Relaxed structures from a DFT study of these cases:
- an O vacancy with added N near the interface of amorphous SiO2 on amorphous InGaZnO4
- an O vacancy near the interface of amorphous SiO2 on amorphous InGaZnO4

They can include metastable forms and reference structures, such as a clean host or a free molecule. Learned potentials proposed many of the starting structures, and made any amorphous part.

A periodic cell (Ga20In20NO149Si35Zn20, charge +3), relaxed in r2SCAN:
245
Lattice="11 0 0 0 11 0 0 0 26.3236" pbc="T T T"
Si 9.266 10.127 0.129
O 7.573 10 0.239
O 6.666 1.913 0.402
O 4.57 10.323 0.399
O 9.72 0.582 0.529
O 1.55 7.483 0.543
O 4.599 3.787 0.57
Zn 0.459 5.806 0.575
Zn 8.781 2.185 0.666
O 2.029 2.587 0.738
Ga 6.242 0.192 0.778
O 1.856 10.434 0.799
In 5.428 5.813 0.909
O 9.572 5.998 1.101
O 6.766 7.414 1.185
O 9.975 9.062 1.169
Ga 0.828 8.871 1.829
Zn 2.974 3.983 1.903
In 1.702 1.107 2.149
In 8.717 7.579 2.052
O 9.103 3.167 2.296
O 1.043 4.851 2.28
Zn 4.436 9.587 2.435
O 6.06 10.979 2.579
O 4.312 5.525 2.664
O 2.444 8.596 2.849
Ga 10.655 3.778 2.983
O 3.365 0.085 3.182
O 6.052 3.054 3.179
O 10.757 7.631 3.179
O 0.591 10.477 3.158
O 3.173 2.704 3.36
Zn 3.502 7.113 3.539
O 0.583 2.277 3.631
Zn 7.864 2.636 3.635
In 4.913 1.413 3.793
Ga 5.568 4.694 3.795
O 8.095 8.668 3.83
Zn 0.695 6.089 3.91
O 4.962 8.389 3.925
O 7.078 5.796 4.026
Zn 7.249 10.429 4.049
Ga 2.147 10.022 4.141
O 8.491 0.905 4.396
O 10.211 4.748 4.589
Zn 6.58 7.579 4.587
In 10.615 0.709 4.706
O 2.368 6.282 4.895
In 9.895 8.357 4.949
Ga 2.399 2.386 5
O 5.733 0.05 5.332
O 1.849 0.668 5.421
O 4.833 4.86 5.473
O 7.317 3.276 5.641
In 8.239 5.223 5.687
O 2.704 9.136 5.651
O 4.268 2.229 5.756
Zn 4.787 9.282 5.764
O 10.845 9.931 5.828
Ga 3.141 5.093 6.179
O 0.207 7.105 6.164
O 1.857 3.691 6.257
Zn 10.837 3.832 6.267
O 10.187 1.988 6.361
O 8.621 7.288 6.366
Ga 1.938 7.649 6.434
In 8.022 1.401 6.476
O 6.089 7.973 6.585
Ga 5.598 3.572 6.674
Ga 4.693 0.854 6.967
O 8.257 10.348 6.953
O 3.176 6.54 7.347
In 2.044 10.596 7.285
O 9.485 4.911 7.44
Ga 7.607 8.684 7.497
O 4.293 10.15 7.536
O 6.125 1.818 7.633
O 6.648 5.003 7.596
Zn 10.079 10.005 7.624
Ga 10.13 6.801 7.662
Zn 5.302 6.667 7.84
O 4.051 4.061 7.857
O 3.032 1.302 8.112
O 1.629 8.682 8.134
Zn 10.457 1.791 8.341
Ga 2.531 3.037 8.359
O 8.524 2.269 8.457
O 0.367 0.097 8.56
Ga 7.985 4.098 8.617
O 9.43 8.345 8.573
O 0.698 3.26 8.822
O 0.453 6.197 8.863
O 6.978 9.129 9.217
In 2.382 7.063 9.343
O 4.494 7.638 9.396
Ga 6.758 1.519 9.454
In 4.918 9.634 9.549
Zn 4.902 4.233 9.728
Ga 10.872 4.679 9.688
O 6.638 3.365 9.908
Zn 0.996 9.7 9.971
O 5.275 0.592 10.079
O 9.024 4.664 10.112
O 3.256 3.06 10.201
O 3.544 5.624 10.502
In 8.652 9.111 10.481
O 6.413 6.068 10.556
O 2.889 10.102 10.594
In 3.285 1.094 10.737
O 7.971 0.939 10.784
O 1.48 8.042 11.052
O 10.407 10.291 11.061
Ga 4.873 6.767 11.184
O 0.652 4.979 11.341
Ga 8.019 5.792 11.317
Zn 2.502 4.3 11.451
O 9.162 7.216 11.555
In 7.952 2.866 11.698
Ga 10.83 0.863 11.878
O 9.993 2.518 12.002
O 4.78 8.422 12.021
O 1.468 1.655 12.102
In 0.266 6.949 12.288
O 7.525 9.298 12.309
O 5.956 2.422 12.434
Zn 7.618 0.185 12.516
In 2.803 8.965 12.643
O 7.703 4.647 12.734
O 3.797 0.772 12.785
Zn 0.104 3.87 12.846
O 4.489 5.562 13.054
Si 5.203 1.327 13.399
O 2.282 4.169 13.444
O 2.195 6.874 13.386
Zn 8.56 8.037 13.371
Ga 5.803 9.065 13.481
O 10.391 5.598 13.646
O 10.389 8.473 13.612
O 6.04 10.959 13.638
O 10.32 0.282 13.769
O 8.102 1.633 13.832
In 5.866 4.132 13.821
Si 3.069 5.611 13.902
O 1.495 9.984 13.865
In 2.519 2.009 13.972
O 6.884 7.718 14.31
Si 10.994 9.784 14.333
O 4.676 2.375 14.543
O 4.175 9.091 14.497
Si 9.45 1.42 14.615
N 10.247 3.055 14.561
O 9.446 3.817 15.179
Si 9.945 5.559 15.166
O 6.415 5.221 15.404
O 3.368 5.598 15.486
O 8.718 6.471 15.582
Si 7.061 6.651 15.575
O 1.811 1.886 15.824
O 10.367 9.745 15.837
Si 4.078 9.619 16.052
O 9.597 1.167 16.178
O 0.15 5.49 16.173
O 5.395 10.516 16.287
O 2.756 10.495 16.352
O 7.864 10.457 16.79
Si 9.457 10.663 16.845
O 4.462 3.708 16.925
O 6.59 7.367 16.93
Si 2.385 0.943 17.019
Si 3.618 5.069 17.013
O 4.157 8.41 17.108
Si 6.46 0.09 17.344
O 6.283 1.712 17.342
O 2.154 4.856 17.691
Si 0.625 5.369 17.727
O 3.701 1.442 17.821
Si 4.935 2.487 17.866
O 4.494 6.053 17.949
Si 5.248 7.471 17.852
O 1.223 0.834 18.114
O 0.483 6.87 18.309
O 9.994 10.541 18.335
O 10.638 4.351 18.493
O 6.249 10.603 18.865
Si 10.988 0.583 19.1
O 10.104 1.915 19.323
O 5.75 8.059 19.277
O 5.233 3.049 19.354
O 2.49 7.943 19.654
Si 10.372 3.425 19.81
Si 1.011 7.294 19.775
Si 5.738 9.55 19.97
O 4.19 9.814 20.361
O 3.114 4.147 20.46
O 0.05 8.368 20.506
O 0.495 10.97 20.484
O 1.105 5.934 20.631
O 0.694 3.382 20.733
Si 4.678 3.82 20.653
O 9.121 3.979 20.687
O 5.388 5.263 20.899
Si 3.238 8.642 20.919
Si 1.722 4.54 21.151
O 6.564 9.691 21.341
Si 0.586 9.638 21.385
O 4.024 7.486 21.734
O 2.106 9.323 21.846
O 4.892 2.925 21.979
Si 5.047 6.297 22.1
Si 8.779 3.908 22.271
O 7.472 3.006 22.534
O 6.449 6.961 22.508
O 1.887 4.706 22.741
O 10.743 9.861 22.718
Si 6.644 10.336 22.845
O 5.979 0.804 22.916
O 8.532 5.386 22.935
O 8.878 8.034 22.87
Si 6.036 2.404 22.991
O 10.098 3.373 23.038
O 8.232 10.584 23.104
Si 7.87 6.837 23.219
O 4.393 5.45 23.348
Si 9.363 9.49 23.421
Si 2.926 5.022 23.921
O 5.993 9.4 23.982
O 5.7 2.895 24.508
Si 10.524 3.417 24.6
O 0.688 2.315 24.82
O 2.939 3.659 24.811
O 2.427 6.319 24.776
O 7.636 6.868 24.844
O 9.618 9.481 25.014
O 2.832 9.088 25.141
O 2.955 0.917 25.236
O 10.885 4.911 25.196
Si 2.182 2.365 25.445
O 9.105 3.17 25.39
In 8.715 5.262 25.731
In 6.31 8.382 25.679
Si 2.772 7.567 25.751
Si 3.039 10.466 25.992
Si 5.892 3.223 26.073
O 6.852 4.539 26.314
O 4.335 7.329 26.261

A periodic cell (Ga20In20NO149Si35Zn20, charge +1), relaxed in r2SCAN:
245
Lattice="11 0 0 0 11 0 0 0 26.3236" pbc="T T T"
O 6.887 4.539 0.03
Si 9.309 10.09 0.119
O 7.615 9.974 0.191
O 4.673 10.279 0.203
O 6.7 1.891 0.377
O 9.754 0.56 0.468
O 1.563 7.46 0.524
Zn 8.82 2.156 0.588
O 4.632 3.765 0.561
Zn 0.474 5.779 0.567
Ga 6.26 0.16 0.718
O 2.127 2.511 0.727
O 1.995 10.404 0.811
In 5.42 5.801 0.935
O 9.578 6.004 1.036
O 6.705 7.443 1.154
O 10.003 9.049 1.185
In 8.685 7.563 1.95
Ga 0.913 8.768 1.866
Zn 3.007 3.891 1.952
In 1.839 1.026 2.184
O 9.054 3.231 2.176
O 1.073 4.756 2.209
O 6.063 10.851 2.497
Zn 4.579 9.445 2.59
O 4.309 5.44 2.68
O 2.667 8.495 2.816
Ga 10.679 3.656 2.868
O 10.934 7.52 3.098
O 6.022 2.902 3.17
O 0.699 10.29 3.161
O 3.479 10.976 3.277
O 0.47 2.082 3.384
O 3.16 2.577 3.43
Zn 7.868 2.504 3.473
Zn 3.659 7.044 3.702
O 8.175 8.576 3.715
Ga 5.561 4.562 3.791
O 7.019 5.695 3.946
Zn 0.803 5.952 3.877
Zn 7.381 10.316 3.861
In 5.01 1.258 3.961
Ga 2.24 9.88 4.13
O 8.557 0.844 4.248
O 5.116 8.298 4.162
O 10.329 4.588 4.502
In 10.641 0.637 4.669
Zn 6.8 7.476 4.832
In 9.984 8.232 4.822
O 2.415 6.205 4.933
Ga 2.54 2.264 5.143
O 6.126 10.95 5.26
O 1.762 0.606 5.395
O 4.762 4.636 5.447
In 8.38 5.007 5.412
O 7.288 3.193 5.598
O 2.69 9.065 5.687
O 10.662 9.872 5.82
O 4.253 1.958 5.906
O 8.624 7.031 5.95
Zn 4.971 9.387 5.892
O 0.223 7.048 6.133
O 1.843 3.617 6.236
In 7.893 1.256 6.343
O 10.106 1.887 6.325
Zn 10.85 3.688 6.291
Ga 3.139 5.008 6.255
Ga 1.945 7.57 6.479
Ga 5.607 3.508 6.705
O 6.159 7.966 6.817
In 1.952 10.526 7.235
O 9.435 4.799 7.313
O 3.164 6.464 7.404
O 8.159 10.462 7.361
Ga 9.995 6.681 7.508
Ga 4.479 0.989 7.627
O 6.114 1.832 7.611
O 6.529 4.935 7.648
O 4.238 10.171 7.567
Zn 10.015 9.865 7.654
Ga 7.478 8.8 7.793
O 3.967 3.945 7.9
Zn 5.357 6.622 8.071
O 2.726 1.288 8.191
O 1.602 8.648 8.157
Zn 10.351 1.699 8.327
O 9.187 8.166 8.384
O 0.291 0.008 8.541
O 8.46 2.214 8.453
Ga 2.394 3.054 8.478
Ga 7.932 4.047 8.555
O 0.556 3.267 8.752
O 0.366 6.184 8.764
Ga 6.798 1.449 9.4
In 2.286 6.998 9.37
O 4.364 7.648 9.478
O 6.819 9.113 9.503
Ga 10.753 4.699 9.625
O 5.029 0.73 9.713
In 4.75 9.639 9.712
Zn 4.848 4.192 9.813
O 6.602 3.293 9.891
O 8.911 4.875 9.927
Zn 0.974 9.709 10.006
O 3.137 3.072 10.264
O 6.222 5.991 10.494
O 3.422 5.606 10.575
In 8.467 9.337 10.717
O 2.864 10.181 10.8
O 7.701 0.67 10.853
In 3.171 1.187 11.046
O 10.32 10.289 10.989
O 1.43 8.055 11.056
Ga 7.896 5.846 11.198
O 9.747 2.54 11.333
O 0.5 5.002 11.299
Ga 4.757 6.732 11.3
Zn 2.331 4.303 11.529
O 8.977 7.303 11.547
Ga 10.599 0.953 11.69
In 7.713 2.784 11.688
O 1.233 1.697 12.014
O 4.762 8.457 12.059
O 5.7 2.497 12.342
In 0.207 6.967 12.292
Zn 10.462 3.922 12.558
O 7.681 4.663 12.623
O 7.5 9.375 12.626
In 2.762 8.947 12.75
Zn 7.51 0.259 12.816
O 3.503 1.292 13.129
O 4.579 5.738 13.093
O 2.205 6.921 13.403
O 5.715 0.043 13.478
Si 5.06 1.542 13.546
O 2.437 4.261 13.469
Zn 8.544 7.921 13.474
O 10.35 8.549 13.494
O 10.181 0.342 13.618
O 10.254 5.682 13.594
Ga 5.784 9.078 13.556
O 8.118 1.837 13.757
O 1.44 10.086 13.838
In 5.951 4.217 13.886
Si 3.139 5.688 13.928
In 1.836 2.266 14.06
N 10.623 2.963 14.239
Si 10.909 9.886 14.203
O 6.882 7.706 14.449
Si 9.534 1.666 14.507
O 4.16 9.083 14.572
O 5.205 2.498 14.809
Si 9.993 5.409 15.157
O 9.81 3.757 15.257
O 6.359 5.264 15.535
O 3.448 5.673 15.514
O 8.748 6.326 15.637
Si 7.128 6.628 15.693
O 10.329 9.816 15.719
O 2.108 2.032 16.009
O 9.608 1.257 16.051
O 0.259 5.73 16.085
Si 4.131 9.672 16.109
O 5.438 10.612 16.243
O 2.808 10.515 16.466
O 7.896 10.519 16.739
Si 9.48 10.781 16.722
O 4.456 3.739 17.042
Si 3.663 5.125 17.039
Si 2.537 0.99 17.133
O 6.728 7.357 17.075
O 4.315 8.491 17.182
Si 6.513 0.147 17.32
O 6.39 1.764 17.408
Si 0.663 5.513 17.634
O 2.181 4.967 17.691
Si 5.035 2.527 17.922
Si 5.348 7.493 17.923
O 3.868 1.407 17.971
O 4.536 6.107 17.99
O 1.371 0.886 18.24
O 10.068 10.666 18.202
O 0.555 6.988 18.298
O 10.648 4.514 18.42
O 6.315 10.58 18.82
Si 0.014 0.677 19.049
O 10.145 2.034 19.206
O 5.381 3.108 19.401
O 5.802 8.063 19.378
Si 10.398 3.543 19.701
O 2.567 8.062 19.652
Si 1.102 7.374 19.756
Si 5.827 9.586 19.98
O 3.162 4.114 20.419
O 4.298 9.894 20.418
O 0.352 0.05 20.489
O 0.119 8.418 20.505
O 0.71 3.482 20.637
O 9.158 4.059 20.634
O 1.246 6.02 20.618
Si 4.734 3.865 20.656
O 5.364 5.344 20.903
Si 3.29 8.754 20.932
Si 1.782 4.579 21.09
O 6.696 9.768 21.323
Si 0.595 9.722 21.36
O 4.014 7.574 21.786
O 2.142 9.495 21.793
O 4.944 2.99 22
Si 5.036 6.368 22.111
Si 8.832 3.953 22.218
O 7.535 3.035 22.485
O 6.459 7.001 22.5
O 1.936 4.682 22.691
O 10.785 9.866 22.728
Si 6.714 10.376 22.841
O 6.05 0.847 22.911
O 8.551 5.415 22.914
O 8.894 8.055 22.856
Si 6.104 2.447 22.98
O 10.154 3.415 22.983
Si 7.879 6.864 23.212
O 8.291 10.611 23.172
O 4.401 5.499 23.355
Si 9.412 9.489 23.436
Si 2.939 5.014 23.899
O 6.024 9.411 23.923
O 5.786 2.942 24.497
Si 10.554 3.423 24.556
O 2.392 6.299 24.745
O 0.716 2.329 24.814
O 2.967 3.647 24.786
O 7.634 6.88 24.832
O 9.695 9.421 25.019
O 2.83 9.058 25.097
O 2.965 0.887 25.164
O 10.896 4.91 25.17
O 9.117 3.158 25.309
Si 2.221 2.341 25.43
In 6.245 8.405 25.649
In 8.72 5.248 25.679
Si 2.769 7.542 25.717
Si 3.103 10.441 25.935
Si 5.937 3.222 26.079
O 4.33 7.276 26.203

A periodic cell (Ga20In20NO149Si35Zn20, charge +1, net moment 2 μB), relaxed in r2SCAN:
245
Lattice="11 0 0 0 11 0 0 0 26.3236" pbc="T T T"
O 6.875 4.549 -0.002
Si 9.319 10.1 0.113
O 7.624 9.979 0.182
O 4.72 10.288 0.155
O 6.713 1.902 0.409
O 9.755 0.567 0.485
O 1.563 7.472 0.535
Zn 8.831 2.166 0.635
O 4.641 3.763 0.59
Zn 0.461 5.789 0.591
Ga 6.283 0.166 0.741
O 2.156 2.507 0.756
O 2.052 10.413 0.832
In 5.425 5.809 0.938
O 9.559 6.027 1.024
O 6.67 7.477 1.177
O 10.013 9.05 1.171
In 8.663 7.587 1.931
Ga 0.936 8.765 1.885
Zn 3.029 3.89 1.979
In 1.887 1.018 2.216
O 9.076 3.241 2.217
O 1.087 4.75 2.213
O 6.086 10.821 2.515
O 4.341 5.43 2.698
Zn 4.625 9.415 2.661
O 2.714 8.483 2.837
Ga 10.713 3.64 2.896
O 10.969 7.518 3.099
O 6.048 2.882 3.193
O 0.742 10.283 3.168
O 3.518 10.96 3.322
O 0.501 2.066 3.405
Zn 7.898 2.503 3.512
O 3.191 2.571 3.461
Zn 3.69 7.024 3.731
O 8.19 8.563 3.72
Ga 5.596 4.549 3.804
Zn 0.834 5.949 3.875
Zn 7.419 10.309 3.89
In 5.052 1.238 3.997
O 7.058 5.673 3.962
O 5.153 8.264 4.226
Ga 2.268 9.857 4.157
O 8.588 0.837 4.266
O 10.379 4.581 4.528
In 10.673 0.625 4.694
In 9.996 8.206 4.821
O 2.439 6.173 4.934
Zn 6.84 7.445 4.878
Ga 2.591 2.244 5.175
O 6.165 10.928 5.297
O 1.798 0.597 5.431
In 8.423 4.994 5.433
O 4.805 4.625 5.466
O 7.328 3.185 5.613
O 2.716 9.036 5.714
O 10.695 9.842 5.798
O 4.302 1.932 5.94
Zn 5.021 9.341 5.94
O 8.636 7.018 5.959
O 0.22 7.024 6.146
O 10.126 1.908 6.323
O 1.905 3.58 6.311
Zn 10.9 3.699 6.314
Ga 3.187 5.015 6.273
In 7.933 1.261 6.37
Ga 1.929 7.554 6.5
Ga 5.667 3.525 6.739
O 6.222 7.954 6.897
O 9.477 4.79 7.339
In 2.061 10.517 7.261
O 8.263 10.47 7.345
O 3.035 6.408 7.444
Ga 10.024 6.665 7.546
O 4.297 10.174 7.585
Ga 4.587 0.988 7.652
O 6.197 1.866 7.67
O 6.633 4.931 7.673
Zn 10.111 9.844 7.659
Ga 7.55 8.846 7.794
O 4.047 3.932 7.905
O 1.604 8.646 8.178
O 2.838 1.279 8.284
Zn 10.417 1.69 8.304
Zn 5.684 6.619 8.328
Ga 2.431 3.066 8.427
O 9.228 8.161 8.405
O 0.385 0.04 8.469
O 8.539 2.204 8.534
Ga 8.005 4.031 8.601
O 0.598 3.266 8.769
O 0.363 6.191 8.832
In 2.315 6.982 9.388
Ga 6.902 1.487 9.526
O 4.392 7.638 9.458
O 6.89 9.18 9.504
O 5.154 0.701 9.747
Ga 10.806 4.679 9.686
In 4.817 9.609 9.728
Zn 4.875 4.112 9.8
O 6.666 3.344 9.952
O 8.967 4.849 9.988
Zn 0.994 9.655 9.952
O 3.161 3.068 10.243
O 6.337 6.187 10.416
O 3.533 5.578 10.538
In 8.522 9.225 10.746
O 2.888 10.098 10.698
In 3.172 1.12 10.828
O 10.304 10.252 10.758
O 7.869 0.846 11.025
O 1.417 8.016 11.095
Ga 7.94 5.844 11.223
O 0.602 4.985 11.328
Ga 4.802 6.746 11.294
Zn 2.492 4.299 11.546
Ga 10.497 0.87 11.635
O 9.895 2.64 11.586
O 9.052 7.256 11.635
O 1.259 1.404 11.834
In 7.802 2.868 11.842
O 4.764 8.493 12.019
O 5.73 2.551 12.335
In 0.192 6.897 12.358
O 7.553 9.369 12.608
Zn 10.986 3.819 12.738
O 7.542 4.773 12.659
In 2.717 8.964 12.69
O 3.647 1.036 12.923
Zn 7.875 0.255 13.075
O 4.481 5.728 13.069
O 9.924 0.111 13.302
O 2.272 4.283 13.441
O 2.146 6.976 13.448
O 5.963 0.115 13.546
Si 5.123 1.517 13.467
Ga 5.767 9.21 13.48
Zn 8.502 7.923 13.555
O 10.397 8.436 13.627
O 10.309 5.439 13.653
O 1.336 10.232 13.795
In 1.831 1.421 13.904
O 8.113 2.071 13.938
In 5.829 4.22 13.903
Si 3.027 5.676 13.905
N 10.832 2.507 14.145
Si 10.761 9.933 14.102
O 6.657 7.829 14.422
O 4.059 9.261 14.459
O 5.039 2.473 14.743
Si 9.264 2.483 14.983
Si 9.741 5.425 15.174
O 8.641 6.631 15.333
O 9.041 4 15.483
O 6.321 5.324 15.496
O 3.373 5.672 15.484
Si 6.985 6.745 15.606
O 10.261 10.068 15.639
O 2.098 1.938 15.82
Si 4.038 9.688 16.047
O 9.528 1.528 16.243
O 10.983 5.628 16.161
O 5.331 10.628 16.244
O 2.704 10.484 16.484
O 7.823 10.656 16.623
Si 9.402 10.965 16.68
O 4.379 3.757 17.012
Si 3.559 5.128 17.007
O 4.231 8.438 17.033
Si 2.441 0.995 17.074
O 6.66 7.375 17.054
Si 6.431 0.184 17.275
O 6.283 1.796 17.37
O 2.068 4.931 17.631
Si 0.541 5.46 17.661
O 3.745 1.439 17.933
Si 4.931 2.544 17.9
Si 5.252 7.494 17.863
O 4.429 6.114 17.962
O 1.217 1.011 18.12
O 9.96 10.712 18.161
O 0.49 6.946 18.306
O 10.58 4.463 18.503
O 6.28 10.594 18.774
Si 10.934 0.686 19.021
O 10.048 2.006 19.326
O 5.691 8.091 19.31
O 5.293 3.092 19.386
O 2.523 8.033 19.638
Si 10.334 3.517 19.795
Si 1.06 7.339 19.754
Si 5.759 9.605 19.93
O 3.108 4.081 20.439
O 4.228 9.911 20.371
O 0.395 10.992 20.391
O 0.075 8.379 20.504
O 1.21 5.99 20.621
O 0.66 3.451 20.708
Si 4.684 3.852 20.659
O 9.11 4.077 20.72
O 5.31 5.335 20.879
Si 3.257 8.742 20.907
Si 1.739 4.557 21.123
Si 0.567 9.697 21.325
O 6.628 9.764 21.277
O 4.02 7.587 21.759
O 2.104 9.456 21.786
O 4.931 2.99 22.005
Si 5.02 6.365 22.093
Si 8.803 3.943 22.303
O 6.465 6.96 22.464
O 7.51 3.018 22.553
O 1.911 4.686 22.719
O 10.731 9.9 22.667
Si 6.665 10.352 22.807
O 6.003 0.826 22.897
O 8.886 8.04 22.871
Si 6.066 2.424 23.001
O 10.138 3.399 23.035
O 8.529 5.396 23.037
O 8.241 10.59 23.133
Si 7.85 6.871 23.245
O 4.381 5.51 23.344
Si 9.385 9.498 23.415
Si 2.925 5.029 23.913
O 5.994 9.365 23.878
O 5.739 2.894 24.524
Si 10.561 3.423 24.603
O 2.381 6.323 24.743
O 2.965 3.671 24.814
O 0.727 2.333 24.854
O 7.587 6.921 24.858
O 9.703 9.468 24.993
O 2.837 9.071 25.104
O 2.982 0.903 25.171
O 10.905 4.918 25.191
O 9.127 3.167 25.36
Si 2.237 2.352 25.458
In 8.712 5.266 25.661
Si 2.764 7.556 25.725
In 6.197 8.445 25.661
Si 3.134 10.454 25.936
Si 5.934 3.217 26.095
O 4.319 7.276 26.21

A periodic cell (Ga20In20NO149Si35Zn20, charge +1), relaxed in r2SCAN:
245
Lattice="11 0 0 0 11 0 0 0 26.3236" pbc="T T T"
O 6.885 4.536 0.037
Si 9.307 10.086 0.122
O 7.614 9.972 0.197
O 4.683 10.28 0.176
O 6.699 1.887 0.39
O 9.756 0.556 0.466
O 1.56 7.46 0.528
Zn 8.822 2.152 0.58
O 4.629 3.76 0.563
Zn 0.466 5.78 0.567
Ga 6.256 0.155 0.725
O 2.127 2.504 0.728
O 2.011 10.401 0.817
In 5.414 5.798 0.939
O 9.57 6.008 1.032
O 6.689 7.447 1.158
O 9.999 9.047 1.191
In 8.67 7.565 1.942
Ga 0.914 8.762 1.873
Zn 3.004 3.885 1.953
In 1.845 1.018 2.191
O 9.053 3.232 2.167
O 1.068 4.749 2.202
O 6.052 10.832 2.503
Zn 4.581 9.427 2.631
O 4.306 5.431 2.685
O 2.678 8.488 2.827
Ga 10.679 3.647 2.865
O 10.937 7.515 3.098
O 6.013 2.89 3.178
O 0.701 10.281 3.162
O 3.478 10.965 3.301
O 0.463 2.071 3.379
Zn 7.861 2.496 3.448
O 3.151 2.567 3.43
Zn 3.658 7.029 3.719
O 8.162 8.567 3.712
Ga 5.557 4.552 3.799
O 7.015 5.683 3.947
Zn 0.803 5.944 3.868
Zn 7.378 10.307 3.869
In 5.011 1.244 3.977
Ga 2.232 9.869 4.144
O 8.546 0.847 4.24
O 5.115 8.278 4.208
O 10.335 4.577 4.503
In 10.629 0.637 4.669
In 9.97 8.223 4.813
O 2.403 6.191 4.93
Zn 6.802 7.457 4.867
Ga 2.535 2.251 5.144
O 6.132 10.933 5.277
O 1.744 0.599 5.402
In 8.386 4.995 5.404
O 4.754 4.632 5.455
O 7.274 3.199 5.607
O 2.663 9.051 5.705
O 10.628 9.87 5.811
O 4.245 1.94 5.902
O 8.605 7.02 5.94
Zn 4.973 9.355 5.929
O 0.188 7.047 6.134
In 7.88 1.266 6.336
O 10.087 1.891 6.324
O 1.847 3.597 6.26
Zn 10.85 3.687 6.303
Ga 3.134 5.015 6.265
Ga 1.901 7.563 6.494
Ga 5.61 3.528 6.722
O 6.173 7.958 6.882
In 1.949 10.524 7.244
O 9.431 4.801 7.316
O 3.02 6.421 7.435
O 8.169 10.507 7.398
Ga 9.971 6.686 7.516
Ga 4.476 0.993 7.621
O 6.108 1.843 7.618
O 4.236 10.172 7.574
O 6.56 4.939 7.664
Zn 10.023 9.867 7.655
Ga 7.478 8.855 7.804
O 3.975 3.923 7.897
O 2.722 1.281 8.189
O 1.573 8.664 8.181
Zn 10.332 1.697 8.328
Zn 5.621 6.636 8.32
Ga 2.368 3.049 8.432
O 9.172 8.182 8.382
O 0.283 0.023 8.545
O 8.451 2.221 8.474
Ga 7.946 4.044 8.562
O 0.536 3.278 8.73
O 0.323 6.218 8.797
Ga 6.787 1.462 9.411
In 2.284 6.986 9.373
O 4.347 7.659 9.486
O 6.809 9.136 9.517
Ga 10.755 4.705 9.628
O 5.017 0.742 9.72
In 4.734 9.651 9.718
Zn 4.793 4.122 9.795
O 6.578 3.316 9.902
O 8.914 4.866 9.944
Zn 0.966 9.691 9.999
O 3.083 3.06 10.242
O 6.281 6.135 10.412
O 3.473 5.577 10.568
In 8.462 9.353 10.727
O 2.852 10.179 10.804
O 7.697 0.688 10.863
In 3.139 1.186 11.038
O 10.323 10.287 10.995
O 1.444 8.043 11.065
Ga 7.915 5.875 11.188
O 9.746 2.543 11.341
O 0.519 5.002 11.296
Ga 4.771 6.739 11.296
Zn 2.346 4.307 11.53
O 8.998 7.323 11.552
Ga 10.591 0.951 11.697
In 7.715 2.809 11.691
O 1.22 1.702 12.03
O 4.765 8.461 12.064
O 5.703 2.506 12.35
In 0.205 6.968 12.292
Zn 10.507 3.905 12.555
O 7.629 4.701 12.597
O 7.505 9.389 12.639
Zn 7.506 0.278 12.823
In 2.761 8.947 12.754
O 3.5 1.294 13.116
O 4.59 5.749 13.085
O 2.209 6.92 13.409
O 5.712 0.049 13.483
Si 5.053 1.545 13.543
O 2.454 4.26 13.467
Zn 8.548 7.935 13.484
O 10.359 8.546 13.512
O 10.169 0.34 13.623
O 10.256 5.669 13.584
Ga 5.785 9.085 13.56
O 8.12 1.859 13.76
O 1.44 10.096 13.838
In 5.94 4.216 13.893
Si 3.149 5.692 13.926
In 1.846 2.264 14.07
N 10.636 2.96 14.245
Si 10.911 9.89 14.21
O 6.881 7.707 14.448
Si 9.535 1.673 14.512
O 4.159 9.087 14.575
O 5.181 2.499 14.81
Si 9.996 5.407 15.15
O 9.813 3.756 15.255
O 6.368 5.26 15.538
O 3.466 5.669 15.51
O 8.753 6.33 15.624
Si 7.132 6.628 15.691
O 10.338 9.824 15.729
O 2.107 2.027 16.02
O 9.605 1.263 16.056
O 0.261 5.73 16.08
Si 4.131 9.671 16.113
O 5.438 10.612 16.245
O 2.808 10.511 16.476
O 7.896 10.52 16.734
Si 9.48 10.787 16.726
O 4.458 3.736 17.048
Si 3.67 5.124 17.039
Si 2.537 0.985 17.144
O 6.735 7.355 17.074
O 4.321 8.487 17.181
Si 6.514 0.146 17.319
O 6.39 1.764 17.41
Si 0.665 5.515 17.63
O 2.184 4.971 17.684
Si 5.035 2.523 17.928
Si 5.355 7.491 17.923
O 3.868 1.404 17.979
O 4.543 6.104 17.99
O 10.06 10.671 18.208
O 1.37 0.881 18.251
O 0.558 6.99 18.294
O 10.65 4.517 18.418
O 6.321 10.578 18.819
Si 0.009 0.68 19.056
O 10.143 2.039 19.208
O 5.382 3.104 19.408
O 5.809 8.061 19.378
O 2.57 8.065 19.647
Si 10.396 3.549 19.7
Si 1.106 7.376 19.752
Si 5.833 9.584 19.979
O 3.161 4.105 20.421
O 4.305 9.892 20.417
O 0.34 0.053 20.498
O 0.122 8.419 20.502
O 0.707 3.486 20.638
O 9.156 4.067 20.634
O 1.254 6.022 20.612
Si 4.732 3.86 20.662
O 5.358 5.341 20.905
Si 3.292 8.755 20.929
Si 1.782 4.58 21.09
O 6.704 9.768 21.32
Si 0.595 9.721 21.362
O 4.011 7.574 21.785
O 2.145 9.501 21.787
O 4.943 2.988 22.008
Si 5.032 6.367 22.112
Si 8.831 3.956 22.218
O 7.534 3.035 22.483
O 6.456 6.998 22.497
O 1.934 4.684 22.691
O 10.79 9.852 22.734
Si 6.721 10.374 22.839
O 6.055 0.844 22.91
O 8.546 5.414 22.922
O 8.891 8.052 22.859
Si 6.106 2.445 22.983
O 10.153 3.417 22.981
Si 7.872 6.865 23.216
O 8.298 10.611 23.17
O 4.397 5.501 23.358
Si 9.413 9.484 23.439
Si 2.934 5.014 23.901
O 6.032 9.405 23.916
O 5.791 2.935 24.503
Si 10.55 3.424 24.554
O 2.384 6.298 24.747
O 0.712 2.33 24.816
O 2.963 3.646 24.788
O 7.623 6.881 24.835
O 9.692 9.415 25.023
O 2.825 9.055 25.096
O 2.958 0.885 25.159
O 10.889 4.91 25.17
O 9.111 3.157 25.303
Si 2.217 2.339 25.431
In 8.713 5.247 25.676
Si 2.764 7.541 25.718
In 6.229 8.411 25.651
Si 3.107 10.44 25.931
Si 5.937 3.218 26.086
O 4.323 7.271 26.203
